Relaxed structures: AlP/In0.5Al0.25Ga0.25P on GaAs(001)

Each layer is strained to the substrate's lattice, and an alloy is one quasirandom cell.

A superlattice of the two layers (Al29Ga5In14P48), relaxed in r2SCAN:
96
Lattice="7.9917 0 0 0 7.9917 0 0 0 32.8137" pbc="T T T"
Al 4.011 4.009 0.705
Al 7.977 4.008 0.69
Al 4.011 7.972 0.694
Al 7.977 7.971 0.66
P 1.995 4.011 1.984
P 5.998 3.996 2.019
P 1.99 7.97 1.97
P 6.003 7.986 2.004
Al 1.995 1.992 3.273
Al 5.998 1.992 3.308
Al 1.995 5.993 3.305
Al 5.998 5.993 3.315
P 0.009 1.994 4.602
P 3.988 1.994 4.597
P 0.003 5.992 4.616
P 3.994 5.993 4.611
Al 0.004 0 5.913
Al 3.994 0 5.912
Al 0.004 3.991 5.913
Al 3.994 3.991 5.912
P 5.995 0 7.215
P 1.997 3.993 7.223
P 5.996 3.992 7.219
P 1.998 7.99 7.219
Al 1.996 1.993 8.525
Al 5.997 1.993 8.525
Al 1.996 5.995 8.526
Al 5.997 5.995 8.525
P 0.002 1.988 9.836
P 3.996 1.994 9.821
P 0.002 6.001 9.841
P 3.995 5.995 9.826
Al 3.994 0.002 11.132
Al 0.004 3.992 11.13
Al 3.994 3.992 11.122
Al 0.003 0.002 11.167
P 2.002 3.987 12.434
P 5.991 3.992 12.419
P 2.019 0.007 12.469
P 5.974 0.003 12.455
Al 5.978 2.014 13.747
Al 2.015 5.977 13.745
Al 5.978 5.977 13.735
Al 2.016 2.014 13.777
P 7.977 1.997 15.014
P 7.988 5.995 14.98
P 4.015 2.087 15.094
P 4.001 5.906 15.06
Ga 4.012 4.014 16.486
In 7.97 4.011 16.528
In 4.016 7.978 16.527
In 7.967 7.976 16.533
P 2.114 4.001 17.875
P 1.997 0.008 18.01
P 5.871 4.089 17.956
P 5.989 7.898 18.095
Al 5.954 5.953 19.423
In 2.043 2.048 19.462
In 5.954 2.04 19.452
In 2.039 5.957 19.46
P 7.877 5.879 20.797
P 7.991 2.109 20.924
P 4.117 5.997 20.919
P 4.002 2.002 21.044
Ga 4.028 4.032 22.272
Ga 7.953 4.032 22.261
Al 4.03 7.963 22.28
In 7.951 7.955 22.267
P 1.995 4.109 23.519
P 5.99 4.008 23.629
P 2.105 7.884 23.626
P 5.879 0.007 23.741
In 2.032 2.038 24.982
Ga 5.956 2.045 24.99
Al 2.032 5.96 24.976
Al 5.963 5.968 24.986
P 0.001 5.988 26.205
P 7.881 2.001 26.325
P 4 5.876 26.331
P 4.106 2.112 26.449
Ga 4.039 4.034 27.822
In 7.956 4.034 27.798
In 4.036 7.954 27.791
In 7.946 7.951 27.787
P 1.994 0 29.24
P 2.095 3.999 29.157
P 5.903 4.116 29.29
P 5.992 7.872 29.375
In 2.018 2.022 30.718
In 5.978 2.019 30.719
In 2.016 5.973 30.724
Al 5.976 5.974 30.759
P 0.002 2.011 32.234
P 4.087 5.987 32.192
P 7.902 5.971 32.154
P 3.997 1.999 32.272
